Relaxed surfaces of HfTi2O (Cmmm)

Miller indices refer to the conventional cell with roughly a = 4.7 Å, b = 8.3 Å, c = 3.0 Å. A slab's termination, or an adsorbate's site, needn't be the most stable one. Unless it was free, the lattice is the bulk crystal's, which may come from another functional.

A (021) slab (6 Hf, 6 O and 12 Ti atoms), relaxed in r2SCAN:
24
Lattice="4.6278 0 0 2.3139 5.1382 0 0 0 27.9469" pbc="T T F"
Ti 4.628 3.624 7.709
O 4.628 1.609 7.77
Hf 2.314 1.586 7.922
Ti 2.314 4.769 8.303
Ti 4.628 1.903 9.953
O 2.314 4.992 10.348
Hf 4.628 5.026 10.317
Ti 2.314 2.941 10.667
Ti 4.628 0.152 12.391
O 2.314 3.244 12.737
Hf 4.628 3.23 12.76
Ti 2.314 1.203 13.137
Ti 2.314 3.512 14.81
O 2.314 1.471 15.21
Hf 4.628 1.485 15.187
Ti 4.628 4.563 15.556
Ti 2.314 1.774 17.28
Hf 2.314 4.827 17.63
O 4.628 4.861 17.599
Ti 4.628 2.812 17.994
Ti 4.628 5.084 19.643
Hf 2.314 3.129 20.025
Ti 4.628 1.091 20.238
O 4.628 3.105 20.177

A (100) slab (7 Hf, 7 O and 14 Ti atoms), relaxed in r2SCAN:
28
Lattice="3.007 0 0 0 8.3329 0 0 0 28.8835" pbc="T T F"
O 0 4.166 7.354
Ti 1.504 2.765 7.545
Ti 1.504 5.568 7.545
Hf 0 0 7.577
O 0 0 9.811
Ti 1.504 1.457 9.814
Hf 0 4.166 9.815
Ti 1.504 6.875 9.814
Hf 0 0 12.12
Ti 1.504 2.727 12.134
O 0 4.166 12.126
Ti 1.504 5.606 12.134
O 0 0 14.442
Ti 1.504 1.432 14.442
Hf 0 4.166 14.442
Ti 1.504 6.901 14.442
Ti 1.504 2.727 16.75
Ti 1.504 5.606 16.75
Hf 0 0 16.763
O 0 4.166 16.757
O 0 0 19.072
Ti 1.504 1.457 19.07
Hf 0 4.166 19.069
Ti 1.504 6.875 19.07
Hf 0 0 21.307
Ti 1.504 2.765 21.339
Ti 1.504 5.568 21.339
O 0 4.166 21.529

A (130) slab (14 Hf, 14 O and 28 Ti atoms), relaxed in r2SCAN:
56
Lattice="6.014 0 0 0 8.0961 0 0 0 31.6711" pbc="T T F"
O 0 2.07 7.759
Ti 1.489 1.238 8.64
Ti 4.525 1.238 8.64
Hf 0 3.879 8.744
Ti 1.526 6.554 8.668
Ti 4.488 6.554 8.668
Hf 3.007 3.927 8.863
O 0 5.946 9.896
O 3.007 5.94 9.939
Ti 1.508 2.557 11.043
Ti 4.507 2.557 11.043
Hf 0 7.972 10.953
Hf 3.007 7.951 10.983
Ti 1.491 5.227 11.128
Ti 4.523 5.227 11.128
O 0 1.826 12.261
O 3.007 1.827 12.266
Ti 1.5 6.541 13.418
Ti 4.514 6.541 13.418
Ti 1.502 1.069 13.482
Ti 4.512 1.069 13.482
Hf 0 3.804 13.472
Hf 3.007 3.807 13.472
O 0 5.793 14.648
O 3.007 5.793 14.644
Ti 1.504 2.397 15.797
Ti 4.51 2.397 15.797
Hf 0 7.776 15.834
Hf 3.007 7.775 15.837
Ti 1.503 5.058 15.874
Ti 4.511 5.058 15.874
O 0 1.662 17.027
O 3.007 1.663 17.023
Hf 0 3.649 18.199
Hf 3.007 3.652 18.199
Ti 1.505 6.387 18.189
Ti 4.509 6.387 18.189
Ti 1.507 0.914 18.253
Ti 4.507 0.914 18.253
O 0 5.628 19.405
O 3.007 5.629 19.41
Ti 1.516 2.228 20.544
Ti 4.498 2.228 20.544
Ti 1.5 4.899 20.628
Ti 4.515 4.899 20.628
Hf 0 7.6 20.688
Hf 3.007 7.579 20.718
O 0 1.515 21.732
O 3.007 1.509 21.775
Hf 0 3.528 22.808
Hf 3.007 3.577 22.927
Ti 1.481 0.901 23.003
Ti 4.533 0.901 23.003
Ti 1.518 6.217 23.031
Ti 4.496 6.217 23.031
O 3.007 5.385 23.912

A (001) slab (10 Hf, 10 O and 20 Ti atoms), relaxed in r2SCAN:
40
Lattice="4.6278 0 0 0 8.3329 0 0 0 30.0351" pbc="T T F"
Ti 2.314 1.536 7.75
Ti 0 2.63 7.75
O 0 4.175 8.958
Hf 2.314 4.191 9.027
Hf 0 8.308 9.027
O 2.314 8.324 8.958
Ti 2.314 1.445 10.541
Ti 0 2.721 10.541
Ti 0 5.546 10.48
Ti 2.314 6.953 10.48
O 0 4.172 12.032
Hf 2.314 4.17 11.992
Hf 0 8.329 11.992
O 2.314 8.328 12.032
Ti 2.314 1.447 13.514
Ti 0 2.72 13.514
Ti 0 5.605 13.523
Ti 2.314 6.894 13.523
Hf 0 0 15.018
O 2.314 0 15.018
O 0 4.166 15.018
Hf 2.314 4.166 15.018
Ti 2.314 1.439 16.512
Ti 0 2.728 16.512
Ti 0 5.613 16.521
Ti 2.314 6.886 16.521
Hf 0 0.003 18.043
O 2.314 0.005 18.004
O 0 4.161 18.004
Hf 2.314 4.163 18.043
Ti 0 5.612 19.494
Ti 2.314 6.888 19.494
Ti 2.314 1.38 19.555
Ti 0 2.787 19.555
Hf 0 0.025 21.008
Hf 2.314 4.142 21.008
O 2.314 0.009 21.077
O 0 4.157 21.077
Ti 0 5.702 22.285
Ti 2.314 6.797 22.285
